Relaxed structures: Fm-3m LiF(100) on P42/nmc HfO2(001)

8 cells of LiF(100) on 5 of HfO2(001), with [010] along [120]; the film is strained by +0.5% and +0.5% in the plane and −0.1% along its normal. The learned potential PET-MAD placed the film on the substrate, for up to three pairs of terminations. DFT then relaxed up to 6 Å on each side of the interface, with the rest of the substrate held and the rest of the film rigid, and the same atoms of each slab alone.

The interface (72 F, 35 Hf, 72 Li and 70 O atoms), relaxed in r2SCAN+rVV10:
249
Lattice="3.5642 7.1284 0 -7.1284 3.5642 0 0 0 50.4" pbc="T T F"
O -5.373 3.572 7.31
O -1.809 3.572 7.31
O 1.755 3.572 7.31
O -1.809 7.136 7.31
O 1.755 7.136 7.31
Hf -1.805 1.789 8.255
Hf -5.369 5.354 8.255
Hf -1.805 5.354 8.255
Hf 1.76 5.354 8.255
Hf -1.805 8.918 8.255
O -0.022 1.791 9.188
O -3.586 5.355 9.188
O -0.022 5.355 9.188
O -3.586 8.92 9.188
O -0.022 8.92 9.188
O -5.367 3.571 9.92
O -1.803 3.571 9.92
O 1.761 3.571 9.92
O -1.803 7.135 9.92
O 1.761 7.135 9.92
Hf -3.588 3.565 10.893
Hf -0.024 3.565 10.893
Hf -3.588 7.129 10.893
Hf -0.024 7.129 10.893
Hf 3.541 7.129 10.893
O -0.004 1.783 11.891
O -3.569 5.347 11.891
O -0.004 5.347 11.891
O -3.569 8.911 11.891
O -0.004 8.911 11.891
O -5.345 3.564 12.489
O -1.78 3.564 12.489
O -5.345 7.129 12.489
O -1.78 7.129 12.489
O 1.784 7.129 12.489
Hf -1.782 1.782 13.503
Hf -5.346 5.346 13.503
Hf -1.782 5.346 13.503
Hf 1.782 5.346 13.503
Hf -1.782 8.911 13.503
O -3.564 1.782 14.541
O 0 1.782 14.541
O -3.564 5.346 14.541
O 0 5.346 14.541
O -3.564 8.911 14.541
O -5.346 3.564 15.04
O -1.782 3.564 15.04
O 1.782 3.564 15.04
O -1.782 7.128 15.04
O 1.782 7.128 15.04
Hf 0 0 16.079
Hf -3.564 3.564 16.079
Hf 0 3.564 16.079
Hf -3.564 7.128 16.079
Hf 0 7.128 16.079
O -3.564 1.782 17.117
O 0 1.782 17.117
O -3.564 5.346 17.117
O 0 5.346 17.117
O -3.564 8.911 17.117
O -5.346 3.564 17.617
O -1.782 3.564 17.617
O 1.782 3.564 17.617
O -1.782 7.128 17.617
O 1.782 7.128 17.617
Hf -1.782 1.782 18.655
Hf -5.346 5.346 18.655
Hf -1.782 5.346 18.655
Hf 1.782 5.346 18.655
Hf -1.782 8.911 18.655
O -3.564 1.816 19.669
O -0.003 1.805 19.683
O -3.562 5.337 19.659
O 0.007 5.35 19.674
O -3.57 8.917 19.665
O -5.337 3.596 20.249
O -1.768 7.134 20.204
O 1.788 7.141 20.247
O -1.772 3.58 20.262
O -5.327 7.157 20.305
Hf -0.003 0.038 21.247
Hf -0.016 7.095 21.236
Hf -3.571 3.57 21.259
Hf -0.011 3.575 21.257
Hf -3.521 7.237 21.274
O -3.424 1.744 22.221
O 0.015 5.331 22.237
O -3.461 5.405 22.214
O -3.158 9.001 22.15
O 0.218 1.805 22.265
O -1.653 7.131 22.847
O 2.005 7.053 22.947
O -1.674 3.491 22.967
O -5.065 3.642 22.991
O -5.089 7.338 23.067
Hf -1.727 5.341 23.752
Hf -5.161 5.472 23.818
Hf -1.567 8.928 23.767
Hf -1.605 1.692 23.947
Hf 1.865 5.447 24.24
O 0.246 2.071 24.842
O -3.254 8.817 24.802
O -3.409 1.856 24.863
O -3.418 5.386 24.871
O -0.117 5.553 24.858
F 2.004 7.213 25.493
F 1.778 4.656 26.247
Li -3.515 7.843 26.523
Li 0.574 2.996 26.639
Li -0.484 5.754 26.738
Li -3.167 4.998 26.815
F -1.887 6.99 27.004
F -1.231 4.128 27.059
F -4.833 5.816 27.192
Li 2.699 6.91 27.175
Li -1.236 8.778 27.189
Li -2.045 2.55 27.291
F -3.841 3.239 27.289
F -2.879 9.583 27.33
F -0.394 1.517 27.385
Li -5.618 4.168 27.387
F -0.188 5.968 28.948
Li -2.064 6.836 29.006
Li -1.126 4.229 29.066
Li -4.719 6.017 29.079
F 2.326 6.798 29.106
Li -0.253 1.577 29.228
F -2.095 2.358 29.2
Li -3.816 3.328 29.209
F 0.618 3.332 29.214
Li 1.527 5.008 29.241
F -2.908 5.09 29.151
F -3.837 7.745 29.183
F -1.102 8.576 29.158
Li -2.954 9.468 29.217
F -5.625 4.168 29.264
Li 0.616 7.694 29.348
F -1.153 4.191 31.15
Li -2.934 5.087 31.125
F -2.02 6.842 31.149
Li -3.816 7.705 31.15
F -0.287 1.495 31.174
Li -2.047 2.422 31.176
F -3.825 3.276 31.175
Li 0.63 3.287 31.159
Li -5.6 4.189 31.175
F 1.506 5.081 31.173
Li -0.288 5.935 31.195
F -4.717 5.963 31.176
Li 2.417 6.833 31.184
F 0.623 7.711 31.194
Li -1.169 8.618 31.166
F -2.946 9.509 31.168
Li -0.265 1.498 33.155
F -2.047 2.389 33.155
Li -3.829 3.28 33.155
F 0.626 3.28 33.155
F -5.611 4.171 33.155
Li -1.156 4.171 33.155
F -2.938 5.063 33.155
Li 1.517 5.063 33.155
Li -4.72 5.954 33.155
F -0.265 5.954 33.155
Li -2.047 6.845 33.155
F 2.408 6.845 33.155
F -3.829 7.736 33.155
Li 0.626 7.736 33.155
F -1.156 8.627 33.155
Li -2.938 9.518 33.155
F -0.265 1.498 35.136
Li -2.047 2.389 35.136
F -3.829 3.28 35.136
Li 0.626 3.28 35.136
Li -5.611 4.171 35.136
F -1.156 4.171 35.136
Li -2.938 5.063 35.136
F 1.517 5.063 35.136
F -4.72 5.954 35.136
Li -0.265 5.954 35.136
F -2.047 6.845 35.136
Li 2.408 6.845 35.136
Li -3.829 7.736 35.136
F 0.626 7.736 35.136
Li -1.156 8.627 35.136
F -2.938 9.518 35.136
Li -0.265 1.498 37.118
F -2.047 2.389 37.118
Li -3.829 3.28 37.118
F 0.626 3.28 37.118
F -5.611 4.171 37.118
Li -1.156 4.171 37.118
F -2.938 5.063 37.118
Li 1.517 5.063 37.118
Li -4.72 5.954 37.118
F -0.265 5.954 37.118
Li -2.047 6.845 37.118
F 2.408 6.845 37.118
F -3.829 7.736 37.118
Li 0.626 7.736 37.118
F -1.156 8.627 37.118
Li -2.938 9.518 37.118
F -0.265 1.498 39.1
Li -2.047 2.389 39.1
F -3.829 3.28 39.1
Li 0.626 3.28 39.1
Li -5.611 4.171 39.1
F -1.156 4.171 39.1
Li -2.938 5.063 39.1
F 1.517 5.063 39.1
F -4.72 5.954 39.1
Li -0.265 5.954 39.1
F -2.047 6.845 39.1
Li 2.408 6.845 39.1
Li -3.829 7.736 39.1
F 0.626 7.736 39.1
Li -1.156 8.627 39.1
F -2.938 9.518 39.1
Li -0.261 1.5 41.094
F -2.045 2.389 41.083
Li -3.825 3.282 41.094
F 0.628 3.28 41.083
F -5.609 4.171 41.083
Li -1.152 4.173 41.094
F -2.936 5.062 41.083
Li 1.521 5.064 41.094
Li -4.716 5.955 41.094
F -0.263 5.953 41.083
Li -2.043 6.846 41.094
F 2.41 6.844 41.083
F -3.827 7.736 41.083
Li 0.63 7.737 41.094
F -1.154 8.627 41.083
Li -2.934 9.519 41.094
Li -2.046 2.387 43.023
Li 0.627 3.278 43.023
Li -5.61 4.169 43.023
Li -2.937 5.06 43.023
Li -0.264 5.951 43.023
Li 2.409 6.842 43.023
Li -3.828 7.733 43.023
Li -1.155 8.624 43.023
F -0.261 1.499 43.104
F -3.826 3.281 43.104
F -1.153 4.172 43.104
F 1.521 5.063 43.104
F -4.717 5.954 43.104
F -2.044 6.845 43.104
F 0.63 7.736 43.104
F -2.935 9.518 43.104

The strained slab of Fm-3m LiF(100) alone (72 F and 72 Li atoms), relaxed in r2SCAN+rVV10:
144
Lattice="3.5642 7.1284 0 -7.1284 3.5642 0 0 0 30.24" pbc="T T F"
F -0.262 1.495 7.167
Li -2.045 2.385 7.226
F -3.827 3.276 7.167
Li 0.626 3.274 7.227
Li -5.609 4.167 7.227
F -1.154 4.167 7.167
Li -2.938 5.057 7.227
F 1.519 5.059 7.166
F -4.718 5.949 7.167
Li -0.265 5.948 7.226
F -2.044 6.84 7.167
Li 2.408 6.839 7.225
Li -3.828 7.73 7.226
F 0.629 7.732 7.166
Li -1.157 8.623 7.226
F -2.936 9.513 7.166
Li -0.264 1.493 9.161
F -2.045 2.385 9.174
Li -3.828 3.275 9.162
F 0.628 3.276 9.174
F -5.609 4.167 9.174
Li -1.155 4.166 9.163
F -2.936 5.058 9.174
Li 1.518 5.059 9.162
Li -4.72 5.949 9.163
F -0.262 5.949 9.174
Li -2.046 6.84 9.163
F 2.41 6.841 9.173
F -3.827 7.732 9.174
Li 0.627 7.731 9.16
F -1.154 8.623 9.174
Li -2.937 9.512 9.162
F -0.263 1.495 11.156
Li -2.047 2.384 11.157
F -3.827 3.277 11.156
Li 0.626 3.276 11.157
Li -5.611 4.167 11.156
F -1.154 4.168 11.156
Li -2.938 5.058 11.156
F 1.519 5.059 11.156
Li -0.264 5.949 11.157
F -4.718 5.95 11.156
F -2.045 6.841 11.156
Li 2.408 6.84 11.157
Li -3.829 7.732 11.157
F 0.628 7.732 11.156
Li -1.155 8.622 11.156
F -2.936 9.514 11.156
Li -0.264 1.495 13.141
F -2.046 2.386 13.141
Li -3.828 3.277 13.141
F 0.627 3.277 13.141
F -5.61 4.169 13.141
Li -1.155 4.169 13.141
F -2.937 5.06 13.141
Li 1.518 5.06 13.141
Li -4.719 5.951 13.141
F -0.264 5.951 13.141
Li -2.046 6.842 13.141
F 2.409 6.842 13.141
F -3.828 7.733 13.141
Li 0.627 7.733 13.141
F -1.155 8.624 13.141
Li -2.937 9.515 13.141
F -0.264 1.495 15.123
Li -2.046 2.386 15.123
F -3.828 3.277 15.123
Li 0.627 3.277 15.123
Li -5.61 4.169 15.123
F -1.155 4.169 15.123
Li -2.937 5.06 15.123
F 1.518 5.06 15.123
F -4.719 5.951 15.123
Li -0.264 5.951 15.123
F -2.046 6.842 15.123
Li 2.409 6.842 15.123
Li -3.828 7.733 15.123
F 0.627 7.733 15.123
Li -1.155 8.624 15.123
F -2.937 9.515 15.123
Li -0.264 1.495 17.104
F -2.046 2.386 17.104
Li -3.828 3.277 17.104
F 0.627 3.277 17.104
F -5.61 4.169 17.104
Li -1.155 4.169 17.104
F -2.937 5.06 17.104
Li 1.518 5.06 17.104
Li -4.719 5.951 17.104
F -0.264 5.951 17.104
Li -2.046 6.842 17.104
F 2.409 6.842 17.104
F -3.828 7.733 17.104
Li 0.627 7.733 17.104
F -1.155 8.624 17.104
Li -2.937 9.515 17.104
F -0.264 1.495 19.086
Li -2.046 2.386 19.086
F -3.828 3.277 19.086
Li 0.627 3.277 19.086
Li -5.61 4.169 19.086
F -1.155 4.169 19.086
Li -2.937 5.06 19.086
F 1.518 5.06 19.086
F -4.719 5.951 19.086
Li -0.264 5.951 19.086
F -2.046 6.842 19.086
Li 2.409 6.842 19.086
Li -3.828 7.733 19.086
F 0.627 7.733 19.086
Li -1.155 8.624 19.086
F -2.937 9.515 19.086
Li -0.26 1.497 21.08
F -2.044 2.386 21.069
Li -3.824 3.279 21.08
F 0.629 3.277 21.069
F -5.608 4.168 21.069
Li -1.151 4.17 21.08
F -2.935 5.059 21.069
Li 1.522 5.061 21.08
Li -4.715 5.952 21.08
F -0.262 5.95 21.069
Li -2.042 6.843 21.08
F 2.411 6.842 21.069
F -3.826 7.733 21.069
Li 0.631 7.734 21.08
F -1.153 8.624 21.069
Li -2.933 9.516 21.08
Li -2.045 2.384 23.009
Li 0.628 3.275 23.009
Li -5.609 4.166 23.009
Li -2.936 5.057 23.009
Li -0.263 5.948 23.009
Li 2.411 6.84 23.009
Li -3.827 7.731 23.009
Li -1.154 8.622 23.009
F -0.26 1.496 23.09
F -3.824 3.278 23.09
F -1.151 4.169 23.09
F 1.522 5.06 23.09
F -4.715 5.951 23.09
F -2.042 6.842 23.09
F 0.631 7.733 23.09
F -2.933 9.515 23.09
